Relaxed structures from a DFT study of interstitial H at the 30° Shockley partial in Si (Fd-3m)

They can include metastable forms and reference structures, such as a clean host or a free molecule. Learned potentials proposed many of the starting structures, and made any amorphous part.

The defect in the perfect supercell (HSi576, net moment 1 μB), relaxed in r2SCAN:
577
Lattice="20.0042 -18.8602 0 20.0042 18.8602 0 0 0 15.3993" pbc="T T T"
Si 20.004 -16.5 0
Si 22.227 -15.717 0.001
Si 22.228 -13.359 0.001
Si 15.561 -13.35 0.001
Si 17.785 -12.568 0
Si 24.45 -12.576 0
Si 11.113 -10.21 0
Si 17.785 -10.212 0
Si 24.451 -10.218 0.001
Si 13.337 -9.426 0
Si 20.008 -9.428 0
Si 26.673 -9.436 0
Si 13.337 -7.07 0
Si 20.009 -7.072 0
Si 26.676 -7.075 -0.001
Si 8.889 -6.285 0
Si 15.561 -6.286 0
Si 22.232 -6.286 -0.001
Si 28.9 -6.287 0.005
Si 8.889 -3.929 0
Si 15.561 -3.93 0
Si 22.231 -3.929 0
Si 35.557 -3.928 0.005
Si 4.441 -3.144 0
Si 11.113 -3.145 0
Si 17.785 -3.146 0
Si 24.453 -3.141 0
Si 4.442 -0.787 0
Si 11.113 -0.789 0
Si 17.785 -0.789 0
Si 24.452 -0.783 0
Si 37.785 -0.78 -0.001
Si 31.107 -0.729 0.02
Si -0.001 0.002 0
Si 6.666 -0.004 0
Si 13.337 -0.005 0
Si 20.006 -0.002 0
Si 26.673 0.007 0.001
Si 33.343 0.02 0.004
Si 6.666 2.352 0
Si 13.337 2.352 0.001
Si 20.006 2.356 0
Si 26.672 2.364 0
Si 33.342 2.374 0.003
Si 8.889 3.134 0.001
Si 15.561 3.133 0.001
Si 22.227 3.144 0
Si 28.892 3.156 0.001
Si 35.566 3.155 0.001
Si 8.888 5.49 0.002
Si 15.562 5.489 0.002
Si 22.226 5.501 0
Si 28.893 5.512 0
Si 11.112 6.271 0.004
Si 17.782 6.281 0.001
Si 24.448 6.289 0
Si 31.117 6.294 0
Si 11.112 8.626 0.004
Si 17.782 8.639 0.001
Si 24.448 8.646 0
Si 13.349 9.372 0.022
Si 20.003 9.428 0
Si 26.67 9.434 0
Si 20.001 11.786 0
Si 26.67 11.791 0
Si 22.223 12.574 0
Si 22.222 14.931 -0.001
Si 17.777 15.72 -0.001
Si 31.089 -3.07 0.052
Si 13.366 11.713 0.054
Si 18.894 -15.713 1.925
Si 18.894 -13.356 1.925
Si 25.561 -13.362 1.925
Si 14.449 -12.566 1.926
Si 21.117 -12.573 1.925
Si 14.449 -10.21 1.925
Si 21.117 -10.215 1.925
Si 27.784 -10.221 1.925
Si 10.001 -9.426 1.925
Si 16.672 -9.427 1.925
Si 23.34 -9.431 1.925
Si 10.001 -7.069 1.925
Si 16.673 -7.071 1.925
Si 23.342 -7.073 1.924
Si 30.006 -7.081 1.927
Si 12.225 -6.286 1.925
Si 18.897 -6.287 1.924
Si 25.565 -6.287 1.924
Si 32.223 -6.288 1.926
Si 5.553 -3.928 1.924
Si 12.225 -3.929 1.925
Si 18.897 -3.931 1.924
Si 25.565 -3.928 1.924
Si 32.236 -3.927 1.925
Si 7.777 -3.144 1.925
Si 14.449 -3.146 1.925
Si 21.12 -3.144 1.925
Si 27.787 -3.139 1.924
Si 34.452 -3.134 1.927
Si 1.11 -0.785 1.925
Si 7.778 -0.788 1.925
Si 14.449 -0.789 1.925
Si 21.119 -0.787 1.925
Si 27.784 -0.778 1.926
Si 34.452 -0.775 1.926
Si 3.333 0 1.925
Si 10.001 -0.005 1.926
Si 16.673 -0.006 1.925
Si 23.34 0.001 1.925
Si 29.996 0.039 1.943
Si 36.675 0.006 1.925
Si 3.334 2.357 1.925
Si 10.002 2.351 1.926
Si 16.673 2.351 1.926
Si 23.339 2.359 1.925
Si 30 2.388 1.935
Si 36.675 2.364 1.925
Si 5.556 3.141 1.925
Si 12.225 3.134 1.927
Si 18.894 3.14 1.926
Si 25.561 3.148 1.926
Si 32.228 3.157 1.928
Si 12.226 5.489 1.928
Si 18.893 5.497 1.926
Si 25.56 5.505 1.925
Si 32.229 5.512 1.926
Si 7.78 6.282 1.925
Si 14.455 6.256 1.936
Si 21.115 6.286 1.925
Si 27.781 6.295 1.926
Si 14.459 8.605 1.944
Si 21.114 8.644 1.925
Si 27.782 8.651 1.925
Si 10.003 9.42 1.926
Si 16.67 9.423 1.926
Si 23.336 9.431 1.925
Si 16.667 11.784 1.924
Si 23.335 11.789 1.925
Si 18.889 12.573 1.924
Si 25.557 12.576 1.924
Si 18.889 14.932 1.924
Si 21.112 15.718 1.924
Si 20.004 -16.501 3.85
Si 22.227 -15.716 3.85
Si 15.559 -13.354 3.85
Si 22.228 -13.359 3.85
Si 17.783 -12.571 3.85
Si 24.451 -12.575 3.85
Si 17.783 -10.214 3.85
Si 24.451 -10.217 3.85
Si 13.336 -9.426 3.85
Si 20.006 -9.43 3.85
Si 26.674 -9.432 3.85
Si 13.337 -7.07 3.85
Si 20.008 -7.073 3.85
Si 26.674 -7.074 3.85
Si 8.889 -6.285 3.85
Si 15.561 -6.287 3.85
Si 22.231 -6.287 3.85
Si 28.896 -6.287 3.85
Si 8.889 -3.928 3.85
Si 15.562 -3.93 3.85
Si 22.231 -3.929 3.85
Si 28.898 -3.928 3.848
Si 4.442 -3.143 3.85
Si 17.785 -3.148 3.849
Si 24.454 -3.142 3.85
Si 31.118 -3.139 3.848
Si 4.444 -0.786 3.85
Si 17.785 -0.792 3.849
Si 31.117 -0.777 3.85
Si 37.784 -0.783 3.85
Si -0.001 0.002 3.85
Si 6.667 -0.001 3.85
Si 20.007 -0.002 3.85
Si 20.006 2.355 3.85
Si 33.34 2.365 3.85
Si 22.227 3.144 3.85
Si 35.563 3.148 3.85
Si 22.227 5.501 3.85
Si 24.448 6.29 3.85
Si 24.448 8.647 3.85
Si 26.669 9.437 3.849
Si 13.336 11.784 3.849
Si 20 11.787 3.85
Si 26.669 11.792 3.849
Si 15.556 12.574 3.848
Si 22.223 12.574 3.85
Si 22.223 14.932 3.849
Si 17.779 15.719 3.849
Si 11.113 -10.209 3.85
Si 35.562 -3.928 3.85
Si 11.113 -3.145 3.85
Si 11.114 -0.789 3.85
Si 24.451 -0.784 3.85
Si 13.337 -0.006 3.851
Si 26.672 0.004 3.851
Si 33.34 0.008 3.85
Si 6.668 2.356 3.85
Si 13.338 2.35 3.851
Si 26.672 2.363 3.851
Si 8.891 3.139 3.85
Si 15.563 3.128 3.855
Si 28.89 3.163 3.857
Si 8.892 5.497 3.85
Si 15.565 5.482 3.858
Si 28.891 5.516 3.854
Si 11.115 6.28 3.851
Si 17.782 6.282 3.852
Si 31.116 6.295 3.851
Si 11.115 8.638 3.851
Si 17.782 8.641 3.851
Si 13.337 9.422 3.85
Si 20.003 9.429 3.851
Si 18.893 -15.715 5.774
Si 18.894 -13.357 5.774
Si 25.562 -13.361 5.775
Si 14.447 -12.569 5.774
Si 21.117 -12.573 5.774
Si 14.448 -10.212 5.774
Si 21.118 -10.216 5.774
Si 27.785 -10.219 5.775
Si 10 -9.424 5.774
Si 16.671 -9.429 5.774
Si 23.341 -9.431 5.775
Si 10.001 -7.068 5.775
Si 16.673 -7.072 5.775
Si 23.341 -7.073 5.774
Si 30.008 -7.076 5.774
Si 12.225 -6.285 5.775
Si 18.896 -6.288 5.775
Si 25.564 -6.287 5.774
Si 32.229 -6.288 5.775
Si 5.554 -3.928 5.775
Si 12.225 -3.93 5.775
Si 18.897 -3.931 5.775
Si 25.565 -3.929 5.774
Si 32.229 -3.927 5.774
Si 7.777 -3.143 5.775
Si 14.449 -3.147 5.775
Si 21.119 -3.144 5.775
Si 27.787 -3.141 5.774
Si 34.45 -3.139 5.774
Si 1.11 -0.785 5.774
Si 7.779 -0.787 5.775
Si 14.45 -0.791 5.775
Si 21.118 -0.787 5.775
Si 27.785 -0.782 5.774
Si 34.451 -0.781 5.774
Si 3.333 0 5.775
Si 10.002 -0.003 5.775
Si 16.675 -0.012 5.775
Si 23.339 0.001 5.775
Si 30.006 0.007 5.774
Si 36.673 0.004 5.774
Si 16.677 2.342 5.775
Si 3.334 2.358 5.775
Si 10.003 2.354 5.775
Si 23.338 2.359 5.775
Si 30.005 2.366 5.774
Si 36.674 2.362 5.774
Si 5.557 3.142 5.775
Si 12.226 3.137 5.775
Si 18.895 3.139 5.775
Si 25.559 3.148 5.774
Si 32.228 3.151 5.774
Si 12.227 5.494 5.775
Si 18.895 5.497 5.775
Si 25.559 5.506 5.774
Si 32.228 5.508 5.774
Si 7.781 6.283 5.775
Si 14.449 6.279 5.775
Si 21.116 6.286 5.775
Si 27.778 6.303 5.774
Si 14.448 8.639 5.775
Si 21.116 8.644 5.775
Si 27.78 8.656 5.774
Si 10.004 9.427 5.775
Si 16.669 9.428 5.775
Si 23.337 9.432 5.775
Si 16.667 11.786 5.775
Si 23.335 11.789 5.775
Si 18.889 12.574 5.775
Si 25.557 12.576 5.775
Si 18.89 14.932 5.774
Si 21.113 15.718 5.774
Si 20.004 -16.501 7.699
Si 22.227 -15.716 7.699
Si 15.559 -13.354 7.699
Si 22.228 -13.359 7.699
Si 17.782 -12.571 7.699
Si 24.451 -12.575 7.699
Si 11.113 -10.209 7.699
Si 17.783 -10.214 7.699
Si 24.451 -10.217 7.7
Si 13.336 -9.426 7.699
Si 20.006 -9.43 7.699
Si 26.674 -9.432 7.7
Si 13.337 -7.07 7.699
Si 20.008 -7.073 7.7
Si 26.674 -7.074 7.7
Si 8.889 -6.285 7.7
Si 15.561 -6.287 7.7
Si 22.231 -6.287 7.7
Si 28.896 -6.287 7.699
Si 8.889 -3.928 7.7
Si 15.561 -3.93 7.7
Si 22.231 -3.929 7.7
Si 28.898 -3.928 7.701
Si 35.561 -3.928 7.699
Si 4.442 -3.143 7.7
Si 11.113 -3.145 7.7
Si 17.785 -3.148 7.7
Si 24.454 -3.142 7.699
Si 31.118 -3.138 7.7
Si 4.444 -0.786 7.699
Si 11.114 -0.789 7.699
Si 17.785 -0.792 7.701
Si 24.451 -0.784 7.699
Si 31.117 -0.777 7.699
Si 37.785 -0.783 7.699
Si -0.001 0.002 7.699
Si 6.667 -0.001 7.699
Si 13.337 -0.006 7.699
Si 20.006 -0.002 7.7
Si 26.672 0.004 7.698
Si 33.34 0.008 7.698
Si 13.338 2.35 7.699
Si 6.668 2.356 7.699
Si 20.006 2.355 7.7
Si 26.672 2.363 7.698
Si 33.34 2.365 7.699
Si 8.891 3.139 7.7
Si 15.563 3.128 7.695
Si 22.227 3.144 7.7
Si 35.563 3.148 7.699
Si 28.89 3.163 7.691
Si 8.892 5.497 7.7
Si 15.565 5.482 7.692
Si 22.227 5.501 7.7
Si 28.891 5.517 7.695
Si 11.115 6.28 7.699
Si 17.782 6.282 7.699
Si 24.448 6.29 7.7
Si 31.116 6.295 7.698
Si 11.115 8.638 7.699
Si 17.782 8.641 7.699
Si 24.448 8.647 7.7
Si 13.337 9.423 7.7
Si 20.003 9.429 7.699
Si 26.669 9.437 7.7
Si 13.336 11.784 7.701
Si 20 11.787 7.7
Si 26.669 11.792 7.7
Si 15.556 12.574 7.701
Si 22.223 12.574 7.7
Si 22.223 14.932 7.7
Si 17.779 15.719 7.699
Si 18.894 -15.713 9.624
Si 18.894 -13.356 9.624
Si 25.561 -13.362 9.624
Si 14.449 -12.566 9.623
Si 21.117 -12.573 9.624
Si 14.449 -10.21 9.624
Si 21.118 -10.215 9.624
Si 27.784 -10.221 9.624
Si 10.001 -9.426 9.624
Si 16.672 -9.427 9.624
Si 23.34 -9.431 9.624
Si 10.001 -7.069 9.624
Si 16.673 -7.071 9.624
Si 23.342 -7.073 9.625
Si 30.006 -7.081 9.622
Si 12.225 -6.286 9.624
Si 18.897 -6.288 9.625
Si 25.565 -6.287 9.625
Si 32.223 -6.287 9.625
Si 5.553 -3.928 9.625
Si 12.225 -3.929 9.624
Si 18.897 -3.931 9.625
Si 25.565 -3.928 9.625
Si 32.235 -3.927 9.624
Si 7.777 -3.144 9.624
Si 14.449 -3.146 9.625
Si 21.12 -3.144 9.624
Si 27.787 -3.139 9.624
Si 34.452 -3.134 9.621
Si 1.11 -0.785 9.624
Si 7.778 -0.788 9.624
Si 14.449 -0.789 9.625
Si 21.119 -0.787 9.625
Si 27.785 -0.778 9.623
Si 34.452 -0.775 9.623
Si 3.333 0 9.624
Si 10.001 -0.005 9.624
Si 16.673 -0.006 9.624
Si 23.34 0.001 9.624
Si 29.996 0.039 9.605
Si 36.675 0.006 9.624
Si 3.334 2.357 9.624
Si 10.002 2.351 9.624
Si 16.673 2.35 9.624
Si 23.339 2.359 9.624
Si 30 2.389 9.614
Si 36.675 2.364 9.624
Si 5.556 3.141 9.624
Si 12.225 3.133 9.623
Si 18.894 3.14 9.624
Si 25.561 3.148 9.623
Si 32.228 3.157 9.621
Si 12.226 5.489 9.622
Si 18.893 5.497 9.624
Si 25.56 5.505 9.624
Si 32.229 5.512 9.623
Si 7.78 6.282 9.624
Si 14.454 6.256 9.614
Si 21.115 6.286 9.624
Si 27.781 6.295 9.623
Si 14.459 8.606 9.606
Si 21.114 8.644 9.624
Si 27.782 8.651 9.624
Si 10.003 9.42 9.623
Si 16.67 9.424 9.624
Si 23.336 9.431 9.625
Si 16.667 11.784 9.625
Si 23.335 11.788 9.624
Si 18.889 12.573 9.625
Si 25.557 12.576 9.625
Si 18.889 14.932 9.625
Si 21.112 15.718 9.625
Si 20.004 -16.5 11.549
Si 22.227 -15.717 11.549
Si 22.228 -13.359 11.549
Si 15.561 -13.349 11.548
Si 17.785 -12.568 11.549
Si 24.45 -12.576 11.549
Si 11.113 -10.21 11.549
Si 17.785 -10.212 11.549
Si 24.451 -10.217 11.549
Si 13.337 -9.426 11.549
Si 20.008 -9.428 11.549
Si 26.674 -9.435 11.549
Si 13.337 -7.07 11.549
Si 20.009 -7.072 11.55
Si 8.889 -6.285 11.549
Si 15.561 -6.286 11.549
Si 22.231 -6.286 11.55
Si 28.901 -6.287 11.544
Si 8.889 -3.929 11.549
Si 15.561 -3.93 11.549
Si 22.231 -3.929 11.55
Si 35.557 -3.928 11.544
Si 4.441 -3.144 11.55
Si 11.113 -3.145 11.549
Si 17.785 -3.146 11.549
Si 24.453 -3.141 11.549
Si 31.088 -3.068 11.496
Si 4.442 -0.787 11.549
Si 11.113 -0.789 11.549
Si 17.785 -0.79 11.549
Si 24.452 -0.783 11.549
Si 37.785 -0.779 11.549
Si 31.106 -0.728 11.528
Si 0 0.002 11.549
Si 6.666 -0.004 11.549
Si 13.337 -0.005 11.549
Si 20.006 -0.002 11.549
Si 26.673 0.007 11.548
Si 33.343 0.02 11.545
Si 6.665 2.352 11.549
Si 13.337 2.352 11.549
Si 20.006 2.356 11.549
Si 26.672 2.364 11.549
Si 33.342 2.374 11.546
Si 8.889 3.135 11.549
Si 15.561 3.133 11.549
Si 22.227 3.144 11.549
Si 28.892 3.156 11.547
Si 35.566 3.156 11.548
Si 8.888 5.49 11.549
Si 15.561 5.489 11.548
Si 22.227 5.501 11.549
Si 28.893 5.512 11.549
Si 11.112 6.271 11.547
Si 17.781 6.281 11.549
Si 24.448 6.289 11.549
Si 31.117 6.294 11.549
Si 11.112 8.626 11.545
Si 17.782 8.638 11.549
Si 24.448 8.646 11.549
Si 13.349 9.373 11.529
Si 20.003 9.428 11.549
Si 26.67 9.434 11.549
Si 13.366 11.714 11.497
Si 20.001 11.786 11.549
Si 26.67 11.791 11.549
Si 22.224 12.573 11.549
Si 22.222 14.931 11.549
Si 17.777 15.72 11.549
Si 26.677 -7.075 11.55
Si 28.894 -3.927 11.554
Si 15.56 12.572 11.555
Si 18.903 -15.701 13.474
Si 25.552 -13.375 13.474
Si 18.9 -13.347 13.474
Si 14.449 -12.567 13.474
Si 21.122 -12.567 13.474
Si 27.763 -10.252 13.475
Si 14.449 -10.211 13.474
Si 21.121 -10.211 13.474
Si 10.001 -9.426 13.474
Si 16.672 -9.428 13.474
Si 23.343 -9.428 13.474
Si 10.001 -7.07 13.474
Si 16.673 -7.071 13.474
Si 23.344 -7.071 13.474
Si 29.948 -7.144 13.474
Si 32.231 -6.731 13.476
Si 12.225 -6.286 13.474
Si 18.896 -6.287 13.474
Si 25.567 -6.285 13.474
H 32.233 -5.108 13.473
Si 5.553 -3.928 13.474
Si 12.225 -3.929 13.474
Si 18.897 -3.93 13.475
Si 25.565 -3.927 13.474
Si 32.228 -3.489 13.473
Si 7.777 -3.144 13.474
Si 14.449 -3.146 13.475
Si 21.119 -3.143 13.474
Si 27.784 -3.133 13.474
Si 34.511 -3.069 13.474
Si 1.107 -0.787 13.474
Si 7.778 -0.788 13.474
Si 14.449 -0.789 13.475
Si 21.118 -0.786 13.474
Si 27.784 -0.775 13.474
Si 34.476 -0.728 13.474
Si 3.329 -0.004 13.474
Si 10.001 -0.004 13.475
Si 16.673 -0.006 13.475
Si 23.34 0.002 13.474
Si 30.002 0.02 13.474
Si 36.697 0.038 13.474
Si 3.329 2.352 13.474
Si 10.002 2.352 13.475
Si 16.673 2.35 13.475
Si 23.339 2.359 13.474
Si 30.003 2.375 13.474
Si 36.687 2.387 13.474
Si 5.55 3.132 13.474
Si 12.225 3.136 13.475
Si 18.894 3.14 13.475
Si 25.561 3.148 13.474
Si 32.229 3.153 13.474
Si 12.225 5.492 13.475
Si 18.893 5.497 13.475
Si 25.56 5.505 13.474
Si 32.229 5.51 13.474
Si 7.768 6.259 13.475
Si 14.451 6.271 13.475
Si 21.115 6.286 13.475
Si 27.781 6.295 13.474
Si 14.452 8.626 13.475
Si 21.114 8.643 13.475
Si 27.782 8.651 13.474
Si 9.98 9.375 13.474
Si 16.671 9.42 13.475
Si 23.336 9.431 13.474
Si 16.671 11.778 13.474
Si 23.335 11.788 13.474
Si 18.89 12.572 13.474
Si 25.558 12.575 13.474
Si 18.887 14.93 13.474
Si 21.11 15.716 13.474
Si 28.894 -3.927 15.394
Si 15.56 12.572 15.394
